Relaxed point defects in CaNaGeTeSe2 (C2/m)

Each is one defect in a periodic cell, named by the atoms that it adds and removes. Nearby atoms may have rearranged, and its site needn't be the most stable one. Unless it was free, the lattice is the bulk crystal's, which may come from another functional.

Ca in place of one Ge atom (Ca9Ge7Na8Se16Te8, charge -2), loosely relaxed in r2SCAN+rVV10:
48
Lattice="5.7415 -6.083 -7.4903 5.7415 6.083 -7.4903 8.6362 -6.083 7.9786" pbc="T T T"
Ca 11.693 0.002 -12.704
Na 10.373 -2.812 -11.23
Te 11.723 0.002 -9.466
Se 8.193 -2.051 -9.303
Se 8.198 2.046 -9.306
Se 11.791 -4.088 -9.083
Ge 9.232 -0.003 -8.699
Ca 9.302 -4.008 -7.358
Ca 12.949 -2.085 -7.322
Ca 16.556 -4.052 -7.123
Ge 9.348 0.003 -6.263
Ge 12.973 -6.086 -6.007
Se 7.071 -3.691 -5.651
Se 7.07 3.695 -5.659
Se 10.568 -1.939 -5.628
Se 10.569 1.945 -5.627
Se 14.035 -4.027 -5.434
Te 6.907 0.001 -5.448
Te 10.527 -6.084 -5.211
Te 17.371 -6.09 -4.948
Na 4.644 -3.256 -3.739
Na 8.33 -2.291 -3.62
Na 8.323 2.296 -3.628
Na 11.874 -8.605 -3.427
Na 11.87 -3.556 -3.431
Na 15.386 -2.294 -3.269
Te 2.382 0.001 -1.967
Te 9.6 0.005 -1.806
Te 13.191 -6.079 -1.748
Se 6.055 -1.991 -1.59
Se 9.617 -8.1 -1.53
Se 9.617 -4.073 -1.532
Se 13.175 -10.196 -1.354
Se 13.176 -1.966 -1.357
Ge 10.749 -6.087 -0.934
Ge 7.167 0.005 -0.945
Ca 3.561 -2.074 0.128
Ca 7.208 -3.999 0.169
Ca 14.371 -8.201 0.406
Ca 14.374 -3.963 0.401
Ca 10.812 -2.034 0.36
Ge 10.801 -6.082 1.487
Se 11.896 -8.075 2.134
Se 11.897 -4.089 2.128
Se 8.296 -2.06 2.056
Te 8.354 -6.087 2.299
Na 9.64 -3.801 4.218
Ge 8.527 -6.082 7.248

Ca in place of one Ge atom (Ca9Ge7Na8Se16Te8, charge -4), loosely relaxed in r2SCAN+rVV10:
48
Lattice="5.7415 -6.083 -7.4903 5.7415 6.083 -7.4903 8.6362 -6.083 7.9786" pbc="T T T"
Ca 11.82 0.002 -12.429
Na 10.245 -2.752 -11.08
Ge 9.214 0.002 -9.415
Te 12.219 0.001 -9.372
Se 7.987 -2.217 -9.2
Se 7.983 2.217 -9.204
Se 11.824 -4.078 -9.069
Ca 9.279 -3.963 -7.317
Ca 12.972 -2.083 -7.286
Ca 16.574 -4.058 -7.01
Ge 9.396 -0.003 -6.746
Ge 12.952 -6.083 -5.956
Se 10.578 -1.91 -5.68
Se 10.578 1.907 -5.685
Se 7.042 -3.69 -5.588
Te 7.012 0 -5.55
Se 7.045 3.696 -5.592
Se 14.052 -4.046 -5.364
Te 10.507 -6.088 -5.158
Te 17.479 -6.086 -4.86
Na 8.355 -2.187 -3.671
Na 8.354 2.192 -3.677
Na 4.504 -3.326 -3.59
Na 11.876 -8.692 -3.412
Na 11.876 -3.481 -3.416
Na 15.364 -2.186 -3.126
Te 2.436 0.002 -1.873
Te 13.188 -6.081 -1.695
Te 9.614 0.003 -1.685
Se 6.086 -2 -1.575
Se 9.705 -8.18 -1.455
Se 9.704 -3.988 -1.458
Se 13.143 -10.238 -1.238
Se 13.141 -1.924 -1.239
Ge 10.744 -6.083 -0.911
Ge 7.147 0.004 -0.901
Ca 7.232 -3.998 0.205
Ca 3.538 -2.121 0.169
Ca 14.356 -8.185 0.475
Ca 14.356 -3.978 0.475
Ca 10.83 -2.026 0.476
Ge 10.787 -6.082 1.527
Se 8.311 -2.037 2.126
Se 11.881 -8.064 2.221
Se 11.881 -4.099 2.219
Te 8.349 -6.083 2.368
Na 9.622 -3.892 4.36
Ge 8.579 -6.083 7.402

Ca in place of one Ge atom (Ca9Ge7Na8Se16Te8, charge +3, atomic moments summing to 0.6 μB), loosely relaxed in r2SCAN+rVV10:
48
Lattice="5.7415 -6.083 -7.4903 5.7415 6.083 -7.4903 8.6362 -6.083 7.9786" pbc="T T T"
Te 10.808 0.236 -13.548
Na 10.398 -2.739 -11.15
Se 8.064 -2.037 -9.3
Se 8.047 2.021 -9.262
Te 11.519 0.024 -9.237
Se 11.775 -4.088 -9.05
Ge 9.033 -0.011 -8.576
Ca 9.294 -3.993 -7.468
Ca 5.698 2.085 -7.435
Ca 16.428 -3.89 -7.247
Ca 12.815 -2.09 -7.177
Ge 9.234 -0.03 -6.155
Ge 13.113 -6.071 -6.048
Se 6.83 -4.059 -5.569
Se 10.323 -2.057 -5.544
Se 10.405 1.934 -5.521
Se 6.939 3.998 -5.51
Te 10.601 -6.064 -5.402
Se 14.152 -4.061 -5.389
Te 6.78 -0.052 -5.327
Ca 8.127 -6.189 -3.652
Na 4.55 -3.246 -3.588
Na 8.209 2.135 -3.581
Na 11.806 -8.522 -3.53
Na 11.824 -3.59 -3.503
Na 8.2 -2.163 -3.498
Na 15.34 -2.38 -3.298
Te 2.221 -0.026 -1.914
Te 9.629 -0.004 -1.76
Te 13.095 -6.029 -1.721
Se 9.401 -4.201 -1.653
Se 9.452 -8.036 -1.615
Se 6.008 -1.98 -1.52
Se 13.118 -10.095 -1.403
Se 13.1 -2.003 -1.252
Ge 7.162 0.007 -0.956
Ge 10.678 -6.095 -0.89
Ca 3.518 -2.145 0.141
Ca 10.586 -2.273 0.196
Ca 7.07 -4.002 0.313
Ca 14.297 -8.106 0.424
Ge 10.682 -6.085 1.547
Se 11.858 -8.068 2.127
Se 11.833 -4.087 2.134
Se 8.388 -2.01 2.104
Te 8.269 -6.088 2.419
Na 9.632 -3.708 4.152
Ge 8.395 -6.031 6.769

Ca in place of one Ge atom (Ca9Ge7Na8Se16Te8, charge -1, atomic moments summing to 0.6 μB), relaxed in r2SCAN+rVV10:
48
Lattice="5.7415 -6.083 -7.4903 5.7415 6.083 -7.4903 8.6362 -6.083 7.9786" pbc="T T T"
Na 10.403 -2.842 -11.258
Se 8.197 -2.034 -9.346
Te 11.726 -0.001 -9.332
Se 8.197 2.03 -9.349
Se 11.776 -4.092 -9.07
Ge 9.21 -0.001 -8.669
Ca 9.308 -3.972 -7.353
Ca 12.949 -2.113 -7.267
Ca 16.502 -3.983 -7.189
Ge 9.331 0.003 -6.231
Ge 12.982 -6.084 -6.014
Se 7.048 -3.646 -5.699
Se 7.045 3.648 -5.702
Se 10.558 -1.937 -5.604
Se 10.56 1.941 -5.6
Se 14.094 -4.068 -5.4
Te 6.888 0.001 -5.433
Te 17.847 -6.083 -5.327
Te 10.527 -6.084 -5.219
Ca 6.358 -6.082 -4.919
Na 4.666 -3.238 -3.77
Na 8.309 -2.291 -3.619
Na 8.301 2.295 -3.624
Na 11.844 -8.57 -3.455
Na 11.839 -3.585 -3.459
Na 15.379 -2.276 -3.278
Te 13.155 -6.077 -1.768
Te 2.242 -0.002 -1.81
Te 9.588 0.003 -1.813
Se 9.565 -8.078 -1.557
Se 9.567 -4.093 -1.558
Se 6.038 -1.991 -1.579
Se 13.143 -10.181 -1.351
Se 13.144 -1.983 -1.352
Ge 10.715 -6.086 -0.937
Ge 7.158 0.002 -0.95
Ge 14.056 0.001 -0.213
Ca 3.567 -2.114 0.136
Ca 7.21 -3.97 0.225
Ca 10.76 -2.099 0.298
Ca 14.36 -8.16 0.38
Ca 14.362 -4.005 0.378
Ge 10.767 -6.082 1.486
Se 11.886 -8.066 2.116
Se 11.886 -4.098 2.112
Se 8.357 -2.013 2.091
Te 8.337 -6.083 2.33
Na 9.637 -3.814 4.213

Ca in place of one Ge atom (Ca9Ge7Na8Se16Te8, charge -3, atomic moments summing to 0.6 μB), relaxed in r2SCAN+rVV10:
48
Lattice="5.7415 -6.083 -7.4903 5.7415 6.083 -7.4903 8.6362 -6.083 7.9786" pbc="T T T"
Ca 11.786 0.001 -12.565
Na 10.315 -2.756 -11.144
Te 11.974 0.002 -9.422
Se 8.084 -2.196 -9.25
Se 8.084 2.192 -9.252
Se 11.808 -4.089 -9.056
Ge 9.219 -0.002 -9.017
Ca 9.3 -3.992 -7.313
Ca 12.959 -2.083 -7.293
Ca 16.575 -4.057 -7.022
Ge 9.359 -0.001 -6.495
Ge 12.968 -6.083 -5.953
Se 7.067 -3.679 -5.6
Se 10.573 -1.916 -5.64
Se 10.572 1.916 -5.643
Se 7.069 3.683 -5.604
Te 6.956 -0.002 -5.483
Se 14.044 -4.029 -5.374
Te 10.523 -6.087 -5.154
Te 17.444 -6.086 -4.843
Na 4.572 -3.328 -3.655
Na 8.351 -2.216 -3.627
Na 8.349 2.219 -3.631
Na 11.866 -8.653 -3.396
Na 11.863 -3.515 -3.397
Na 15.368 -2.232 -3.194
Te 2.404 0.005 -1.898
Te 13.196 -6.08 -1.711
Te 9.614 0.004 -1.702
Se 6.069 -1.99 -1.566
Se 9.665 -8.14 -1.463
Se 9.664 -4.029 -1.465
Se 13.152 -10.222 -1.276
Se 13.151 -1.94 -1.276
Ge 10.756 -6.084 -0.902
Ge 7.16 0.003 -0.894
Ca 7.218 -3.997 0.197
Ca 3.558 -2.091 0.172
Ca 14.377 -8.199 0.445
Ca 14.378 -3.965 0.444
Ca 10.831 -2.026 0.464
Ge 10.813 -6.082 1.524
Se 8.303 -2.053 2.115
Se 11.908 -8.065 2.198
Se 11.909 -4.098 2.194
Te 8.363 -6.084 2.337
Na 9.624 -3.849 4.288
Ge 8.555 -6.082 7.342

Ca in place of one Te atom (Ca9Ge8Na8Se16Te7, charge +2), relaxed in r2SCAN+rVV10:
48
Lattice="5.7415 -6.083 -7.4903 5.7415 6.083 -7.4903 8.6362 -6.083 7.9786" pbc="T T T"
Ge 11.618 -0.001 -13.794
Na 10.459 -2.537 -11.203
Se 8.144 -2.006 -9.32
Te 11.699 -0.003 -9.294
Se 8.146 2.003 -9.322
Se 11.831 -4.082 -9.116
Ge 9.188 -0.002 -8.643
Ca 9.42 -3.899 -7.567
Ca 5.783 -2.082 -7.507
Ca 5.784 2.075 -7.509
Ca 12.996 -2.127 -7.265
Ca 16.546 -4.048 -7.144
Ge 9.362 -0.002 -6.221
Ge 12.608 -6.087 -5.735
Se 7.169 -4.164 -5.588
Se 10.511 -1.991 -5.606
Se 10.51 1.988 -5.609
Se 7.167 4.161 -5.588
Se 14.095 -4.139 -5.477
Te 6.917 -0.003 -5.392
Te 17.836 -6.087 -4.955
Na 4.723 -3.557 -3.716
Ca 8.424 -6.086 -3.636
Na 12.051 -8.772 -3.498
Na 12.053 -3.404 -3.498
Na 8.3 -2.111 -3.541
Na 8.295 2.108 -3.547
Na 15.441 -2.467 -3.449
Te 2.523 0 -2.079
Se 9.679 -8.029 -1.705
Te 13.292 -6.087 -1.745
Se 9.681 -4.14 -1.708
Te 9.578 0 -1.688
Se 6.089 -2.006 -1.627
Se 13.304 -10.181 -1.314
Se 13.306 -1.986 -1.312
Ge 10.883 -6.085 -0.917
Ge 7.129 -0.003 -0.72
Ca 3.678 -2.186 -0.078
Ca 7.254 -3.961 0.221
Ca 10.804 -2.038 0.345
Ge 10.851 -6.085 1.525
Se 8.351 -1.953 2.01
Se 11.969 -8.099 2.125
Se 11.969 -4.071 2.121
Te 8.417 -6.083 2.336
Na 9.699 -3.615 4.037
Ge 8.728 -6.083 6.733

Ca in place of one Te atom (Ca9Ge8Na8Se16Te7, charge +4), relaxed in r2SCAN+rVV10:
48
Lattice="5.7415 -6.083 -7.4903 5.7415 6.083 -7.4903 8.6362 -6.083 7.9786" pbc="T T T"
Ge 11.571 -0.006 -13.759
Na 10.343 -2.453 -11.224
Se 8.046 -1.978 -9.297
Se 8.046 1.964 -9.296
Te 11.594 -0.001 -9.248
Se 11.747 -3.999 -9.109
Ge 9.087 -0.007 -8.57
Ca 9.285 -3.838 -7.526
Ca 5.729 -2.05 -7.462
Ca 5.73 2.04 -7.46
Ca 12.955 -2.061 -7.229
Ca 16.609 -3.961 -7.136
Ge 13.594 -6.083 -6.348
Ge 9.306 -0.001 -6.15
Se 10.489 -1.99 -5.566
Se 10.488 1.989 -5.57
Se 7.091 -4.16 -5.535
Se 7.093 4.15 -5.535
Se 14.165 -4.043 -5.409
Te 6.88 -0.008 -5.282
Te 17.774 -6.091 -4.97
Na 4.594 -3.647 -3.742
Ca 8.272 -6.089 -3.561
Na 8.284 -2.205 -3.568
Na 8.281 2.191 -3.573
Na 12.006 -8.793 -3.397
Na 12.001 -3.375 -3.399
Na 15.522 -2.328 -3.32
Te 2.518 0.003 -2.02
Te 13.211 -6.085 -1.756
Se 9.603 -8.028 -1.663
Se 9.606 -4.148 -1.663
Se 6.002 -2.094 -1.624
Te 9.501 -0.002 -1.592
Se 13.309 -10.182 -1.295
Se 13.311 -1.991 -1.293
Ge 6.914 -0.006 -1.088
Ge 10.826 -6.089 -0.885
Ca 3.541 -2.25 -0.042
Ca 7.214 -4.027 0.259
Ca 10.868 -2.129 0.352
Ge 10.814 -6.084 1.555
Se 8.422 -2.043 2.077
Se 11.947 -8.068 2.178
Se 11.949 -4.102 2.179
Te 8.377 -6.087 2.404
Na 9.773 -3.754 4.161
Ge 8.712 -6.085 6.781

Ca in place of one Te atom (Ca9Ge8Na8Se16Te7, charge +3, atomic moments summing to 0.5 μB), relaxed in r2SCAN+rVV10:
48
Lattice="5.7415 -6.083 -7.4903 5.7415 6.083 -7.4903 8.6362 -6.083 7.9786" pbc="T T T"
Ge 11.598 -0.005 -13.788
Na 10.422 -2.509 -11.225
Se 8.114 -1.992 -9.329
Te 11.658 -0.003 -9.267
Se 8.116 1.988 -9.327
Se 11.822 -4.064 -9.093
Ge 9.151 -0.003 -8.621
Ca 9.364 -3.866 -7.564
Ca 5.765 -2.064 -7.512
Ca 5.766 2.058 -7.512
Ca 16.583 -4.029 -7.166
Ca 12.991 -2.094 -7.245
Ge 9.341 0 -6.201
Ge 13.011 -6.086 -5.922
Se 7.139 -4.162 -5.579
Se 10.507 -1.991 -5.601
Se 10.508 1.99 -5.604
Se 7.14 4.154 -5.578
Se 14.172 -4.075 -5.414
Te 6.9 -0.005 -5.365
Te 17.815 -6.084 -4.964
Na 4.683 -3.578 -3.733
Ca 8.331 -6.087 -3.595
Na 8.292 -2.159 -3.577
Na 8.293 2.147 -3.578
Na 12.043 -8.798 -3.46
Na 12.039 -3.373 -3.46
Na 15.498 -2.381 -3.389
Te 2.531 0.001 -2.065
Te 13.252 -6.083 -1.785
Se 9.648 -8.03 -1.695
Se 9.649 -4.142 -1.697
Te 9.593 -0.003 -1.734
Se 6.081 -2.021 -1.602
Se 13.317 -10.185 -1.317
Se 13.318 -1.985 -1.316
Ge 10.86 -6.086 -0.916
Ge 7.123 0 -0.911
Ca 3.624 -2.218 -0.074
Ca 7.25 -3.995 0.241
Ca 10.844 -2.057 0.323
Ge 10.847 -6.085 1.524
Se 11.967 -8.092 2.124
Se 11.966 -4.078 2.122
Se 8.429 -2.016 2.07
Te 8.415 -6.084 2.358
Na 9.751 -3.7 4.095
Ge 8.732 -6.084 6.745

Ca in place of one Se atom (Ca9Ge8Na8Se15Te8, charge +2), relaxed in r2SCAN+rVV10:
48
Lattice="5.7415 -6.083 -7.4903 5.7415 6.083 -7.4903 8.6362 -6.083 7.9786" pbc="T T T"
Na 10.337 -2.359 -11.259
Se 8.057 -2.022 -9.289
Te 11.557 0.115 -9.284
Se 11.837 -4.019 -9.2
Se 8.018 2.032 -9.238
Ge 9.047 0.011 -8.599
Ca 9.399 -4.014 -7.651
Ca 5.694 2.189 -7.408
Ca 12.884 -2.055 -7.266
Ca 16.538 -4.034 -7.174
Ge 9.283 -0.02 -6.193
Ge 13.101 -6.014 -6.133
Ge 5.996 -5.651 -6.075
Se 10.354 -2.08 -5.647
Se 10.429 1.977 -5.592
Se 6.975 4.245 -5.573
Te 10.577 -6.025 -5.482
Se 14.107 -3.996 -5.459
Te 6.816 -0.086 -5.402
Te 17.793 -6.039 -5.04
Na 4.42 -3.604 -3.686
Na 8.22 2.179 -3.699
Na 8.259 -2.188 -3.6
Na 11.918 -8.578 -3.483
Ca 8.297 -6.254 -3.509
Na 11.884 -3.4 -3.467
Na 15.37 -2.332 -3.327
Te 2.385 -0.019 -2.1
Te 9.636 0.017 -1.864
Te 13.153 -5.925 -1.782
Se 6.037 -1.979 -1.656
Se 9.585 -8.046 -1.602
Se 9.495 -4.129 -1.64
Se 13.214 -10.152 -1.354
Se 13.244 -1.917 -1.276
Ge 7.174 0.028 -1.066
Ge 10.759 -6.041 -0.89
Ca 3.564 -2.085 0.029
Ca 14.237 -8.021 0.299
Ca 7.148 -3.919 0.266
Ca 10.787 -2.034 0.309
Ge 10.764 -6.056 1.547
Se 11.899 -8.071 2.116
Se 8.378 -1.936 2.067
Se 11.859 -4.047 2.167
Te 8.312 -6.058 2.339
Na 9.65 -3.734 4.142
Ge 8.641 -6.016 6.961

Ca in place of one Se atom (Ca9Ge8Na8Se15Te8, charge +4), loosely relaxed in r2SCAN+rVV10:
48
Lattice="5.7415 -6.083 -7.4903 5.7415 6.083 -7.4903 8.6362 -6.083 7.9786" pbc="T T T"
Ge 11.131 -0.418 -14.089
Na 10.347 -2.51 -11.164
Se 8.072 -2.019 -9.263
Te 11.559 0.134 -9.34
Se 8.019 2.015 -9.271
Se 11.919 -3.978 -9.188
Ge 9.074 0.016 -8.595
Ca 9.523 -3.925 -7.635
Ca 5.741 2.058 -7.408
Ca 12.922 -2.004 -7.224
Ca 16.497 -3.998 -7.118
Ge 9.295 0 -6.188
Ge 13.078 -5.994 -6.108
Se 10.412 -2.016 -5.617
Se 10.379 2.032 -5.602
Se 6.972 4.224 -5.602
Te 10.536 -6.022 -5.491
Se 14.093 -3.989 -5.403
Te 6.839 -0.142 -5.369
Te 17.609 -6.098 -4.91
Na 8.269 2.072 -3.652
Na 11.852 -8.53 -3.563
Na 4.455 -3.474 -3.609
Na 11.854 -3.458 -3.472
Na 8.354 -2.126 -3.513
Ca 8.388 -6.285 -3.38
Na 15.413 -2.355 -3.352
Te 2.472 0.078 -2.16
Te 13.15 -5.883 -1.797
Te 9.686 0.032 -1.794
Se 6.064 -1.941 -1.657
Se 9.492 -4.152 -1.603
Se 9.641 -8.069 -1.543
Se 13.169 -10.039 -1.414
Se 13.282 -1.844 -1.104
Ge 7.205 0.052 -1.038
Ge 10.785 -6.041 -0.844
Ca 3.592 -2.08 -0.033
Ca 14.235 -7.934 0.277
Ca 7.112 -3.933 0.272
Ca 10.682 -2.087 0.328
Ge 10.778 -6.044 1.589
Se 11.937 -8.054 2.144
Se 8.31 -1.946 2.065
Se 11.905 -4.035 2.158
Te 8.34 -6.025 2.413
Na 9.686 -3.522 4.057
Ge 8.707 -5.822 6.592

Ca in place of one Se atom (Ca9Ge8Na8Se15Te8, charge +3, atomic moments summing to 0.5 μB), relaxed in r2SCAN+rVV10:
48
Lattice="5.7415 -6.083 -7.4903 5.7415 6.083 -7.4903 8.6362 -6.083 7.9786" pbc="T T T"
Ge 11.475 0.144 -13.712
Na 10.349 -2.412 -11.218
Se 8.069 -2.026 -9.282
Te 11.561 0.144 -9.319
Se 11.879 -3.996 -9.203
Se 8.015 2.028 -9.244
Ge 9.059 0.014 -8.605
Ca 9.462 -3.989 -7.663
Ca 5.699 2.166 -7.422
Ca 12.894 -2.023 -7.254
Ca 16.515 -4.012 -7.134
Ge 9.293 -0.014 -6.2
Ge 13.099 -6.008 -6.12
Se 10.367 -2.065 -5.645
Se 10.421 1.99 -5.596
Te 10.567 -6.036 -5.485
Se 6.983 4.243 -5.547
Se 14.089 -3.984 -5.441
Te 6.829 -0.082 -5.4
Te 17.671 -6.069 -4.941
Na 8.259 2.143 -3.677
Na 4.426 -3.498 -3.628
Na 11.897 -8.56 -3.524
Na 11.854 -3.447 -3.51
Na 8.302 -2.128 -3.546
Ca 8.36 -6.283 -3.426
Na 15.38 -2.377 -3.357
Te 2.382 -0.005 -2.102
Te 13.161 -5.91 -1.799
Te 9.661 0.033 -1.826
Se 9.625 -8.061 -1.563
Se 9.496 -4.143 -1.625
Se 6.053 -1.955 -1.65
Se 13.187 -10.125 -1.363
Se 13.231 -1.94 -1.31
Ge 7.192 0.046 -1.05
Ge 10.784 -6.039 -0.872
Ca 3.582 -2.093 0.015
Ca 14.24 -7.976 0.281
Ca 7.145 -3.92 0.271
Ca 10.76 -2.066 0.293
Ge 10.775 -6.046 1.563
Se 11.927 -8.055 2.128
Se 8.379 -1.934 2.068
Se 11.88 -4.037 2.171
Te 8.331 -6.043 2.366
Na 9.66 -3.664 4.119
Ge 8.605 -6.008 6.767

Ge in place of one Na atom (Ca8Ge9Na7Se16Te8, charge +1), relaxed in r2SCAN+rVV10:
48
Lattice="5.7415 -6.083 -7.4903 5.7415 6.083 -7.4903 8.6362 -6.083 7.9786" pbc="T T T"
Ge 11.56 -0.017 -13.768
Na 10.412 -2.524 -11.178
Te 11.697 0.079 -9.524
Se 8.216 2.004 -9.311
Se 8.168 -2.025 -9.21
Se 11.769 -4.077 -9.097
Ge 9.266 -0.024 -8.585
Ca 5.733 -2.063 -7.464
Ca 9.353 -4.003 -7.363
Ca 12.955 -2.091 -7.264
Ca 16.515 -3.979 -7.102
Ge 9.387 0.027 -6.162
Ge 12.939 -6.091 -6.05
Se 6.913 4.057 -5.658
Se 6.872 -4.074 -5.57
Se 10.519 -1.978 -5.573
Se 10.509 2.029 -5.571
Se 14.07 -4.088 -5.422
Te 6.946 0.018 -5.348
Te 10.501 -6.091 -5.211
Te 17.762 -6.007 -4.856
Ge 4.648 -3.917 -3.678
Na 8.313 -2.402 -3.553
Na 8.294 2.432 -3.564
Na 11.859 -8.528 -3.44
Na 11.853 -3.64 -3.446
Na 15.392 -2.398 -3.335
Te 2.391 0.022 -2.035
Te 9.619 0.005 -1.775
Te 13.21 -6.086 -1.672
Se 6.022 -2.005 -1.66
Se 9.629 -8.083 -1.473
Se 9.643 -4.088 -1.464
Se 13.207 -10.139 -1.319
Se 13.197 -1.979 -1.316
Ge 7.16 -0.002 -0.991
Ge 10.771 -6.094 -0.838
Ca 3.603 -2.061 0.085
Ca 7.2 -3.978 0.215
Ca 10.758 -2.089 0.377
Ca 14.36 -4.002 0.476
Ge 10.818 -6.083 1.592
Se 8.341 -1.997 2.077
Se 11.948 -4.075 2.208
Se 11.952 -8.09 2.264
Te 8.359 -6.078 2.376
Na 9.681 -3.644 4.161
Ge 8.587 -6.056 6.768

Ge in place of one Ca atom (Ca7Ge9Na8Se16Te8, charge -2), loosely relaxed in r2SCAN+rVV10:
48
Lattice="5.7415 -6.083 -7.4903 5.7415 6.083 -7.4903 8.6362 -6.083 7.9786" pbc="T T T"
Ge 11.498 -0.014 -14.294
Na 10.43 -2.331 -11.23
Te 11.731 -0.001 -9.338
Se 8.146 -1.999 -9.184
Se 8.199 1.988 -9.184
Se 11.812 -4.037 -9.069
Ge 9.269 -0.024 -8.518
Ca 9.291 -4.027 -7.413
Ca 5.737 2 -7.444
Ca 12.917 -2.088 -7.204
Ca 16.517 -3.988 -7.085
Ge 9.343 -0.007 -6.084
Ge 12.954 -6.091 -6.031
Se 6.776 -4.024 -5.876
Se 6.884 4.146 -5.762
Se 10.483 -2.031 -5.512
Se 10.52 1.991 -5.482
Se 14.064 -4.08 -5.377
Te 10.505 -6.083 -5.194
Te 6.953 0.018 -5.187
Te 17.763 -6.097 -5.088
Na 4.673 -3.736 -3.735
Na 8.226 -2.523 -3.625
Na 8.236 2.516 -3.603
Na 11.823 -3.679 -3.382
Na 11.853 -8.479 -3.349
Na 15.417 -2.439 -3.189
Te 2.736 -0.059 -2.011
Te 9.618 0 -1.765
Te 13.203 -6.089 -1.713
Se 6.098 -2.063 -1.571
Se 9.572 -8.065 -1.431
Se 9.551 -4.131 -1.443
Se 13.053 -2.285 -1.233
Se 13.143 -9.813 -1.133
Ge 7.161 -0.001 -0.982
Ge 10.782 -6.09 -0.848
Ca 3.599 -2.076 0.126
Ca 7.19 -4.017 0.303
Ca 10.763 -2.109 0.389
Ge 14.266 -8.203 0.503
Ge 10.865 -6.097 1.588
Se 8.325 -2.014 2.127
Se 11.965 -8.1 2.236
Se 11.924 -4.087 2.268
Te 8.405 -6.11 2.401
Na 9.718 -3.732 4.304
Ge 8.517 -6.106 6.086

Ge in place of one Ca atom (Ca7Ge9Na8Se16Te8, charge -4), loosely relaxed in r2SCAN+rVV10:
48
Lattice="5.7415 -6.083 -7.4903 5.7415 6.083 -7.4903 8.6362 -6.083 7.9786" pbc="T T T"
Ge 11.521 -0.035 -14.357
Na 10.483 -2.281 -11.314
Te 11.772 0.045 -9.36
Se 8.285 -2.006 -9.347
Se 8.197 1.997 -9.273
Se 11.857 -4.001 -9.072
Ge 9.288 -0.016 -8.59
Ca 9.308 -4.001 -7.5
Ca 5.728 2.004 -7.468
Ca 16.55 -3.964 -7.084
Ca 12.915 -2.018 -7.141
Ge 9.329 -0.001 -6.135
Ge 12.972 -6.067 -6.044
Se 6.893 -4.143 -5.891
Se 6.938 4.137 -5.82
Se 10.405 -2.072 -5.54
Se 10.387 2.086 -5.547
Te 10.494 -6.067 -5.272
Se 14.057 -4.057 -5.345
Te 6.937 -0.031 -5.253
Te 17.774 -6.103 -5.145
Na 4.717 -3.832 -3.826
Na 8.238 -2.585 -3.59
Na 8.24 2.539 -3.58
Na 11.781 -8.39 -3.314
Na 11.781 -3.814 -3.312
Na 15.398 -2.314 -3.292
Te 2.806 -0.009 -2.107
Te 9.639 0.001 -1.784
Se 6.118 -2.045 -1.59
Te 13.104 -6.15 -1.494
Se 13.1 -9.905 -1.262
Se 9.561 -8.033 -1.31
Se 9.549 -4.181 -1.329
Se 13.03 -2.283 -1.287
Ge 7.186 0.02 -0.999
Ge 10.72 -6.101 -0.305
Ca 3.582 -2.049 0.012
Ca 7.162 -4.01 0.341
Ge 14.253 -8.291 0.449
Ca 10.764 -2.138 0.393
Se 12.302 -8.256 2.099
Se 12.063 -3.924 2.221
Se 8.295 -1.992 2.152
Ge 10.873 -6.137 2.32
Te 7.897 -6.027 2.479
Na 9.718 -3.737 4.19
Ge 8.508 -6.127 5.985

Ge in place of one Ca atom (Ca7Ge9Na8Se16Te8, charge -3, atomic moments summing to 0.6 μB), loosely relaxed in r2SCAN+rVV10:
48
Lattice="5.7415 -6.083 -7.4903 5.7415 6.083 -7.4903 8.6362 -6.083 7.9786" pbc="T T T"
Ge 11.507 -0.028 -14.126
Na 10.463 -2.338 -11.289
Te 11.765 0.037 -9.384
Se 8.26 -1.998 -9.335
Se 8.185 1.995 -9.267
Se 11.825 -4.029 -9.086
Ge 9.293 -0.015 -8.593
Ca 9.307 -3.978 -7.483
Ca 5.737 1.984 -7.471
Ca 12.921 -2.017 -7.158
Ca 16.57 -3.97 -7.132
Ge 12.979 -6.067 -6.056
Ge 9.336 -0.007 -6.141
Se 6.903 -4.128 -5.832
Se 6.936 4.121 -5.78
Se 10.386 2.082 -5.556
Se 10.416 -2.071 -5.542
Se 14.078 -4.065 -5.377
Te 10.502 -6.063 -5.288
Te 6.929 -0.053 -5.282
Te 17.735 -6.1 -5.098
Na 4.701 -3.774 -3.792
Na 8.261 -2.56 -3.561
Na 8.248 2.51 -3.565
Na 11.779 -8.43 -3.373
Na 11.791 -3.787 -3.355
Na 15.379 -2.341 -3.336
Te 2.635 -0.001 -2.116
Te 9.632 -0.001 -1.812
Se 6.082 -2.022 -1.602
Te 13.086 -6.165 -1.501
Se 9.571 -4.169 -1.352
Se 13.123 -2.223 -1.356
Se 13.189 -9.947 -1.335
Se 9.572 -8.043 -1.341
Ge 7.184 0.017 -1.001
Ge 10.702 -6.106 -0.328
Ca 3.579 -2.063 0.023
Ca 7.164 -4.017 0.32
Ca 10.785 -2.132 0.357
Ge 14.279 -8.276 0.48
Se 12.292 -8.274 2.067
Se 8.312 -1.989 2.113
Se 12.063 -3.918 2.181
Ge 10.85 -6.133 2.28
Te 7.911 -6.022 2.486
Na 9.71 -3.678 4.128
Ge 8.561 -6.113 6.326
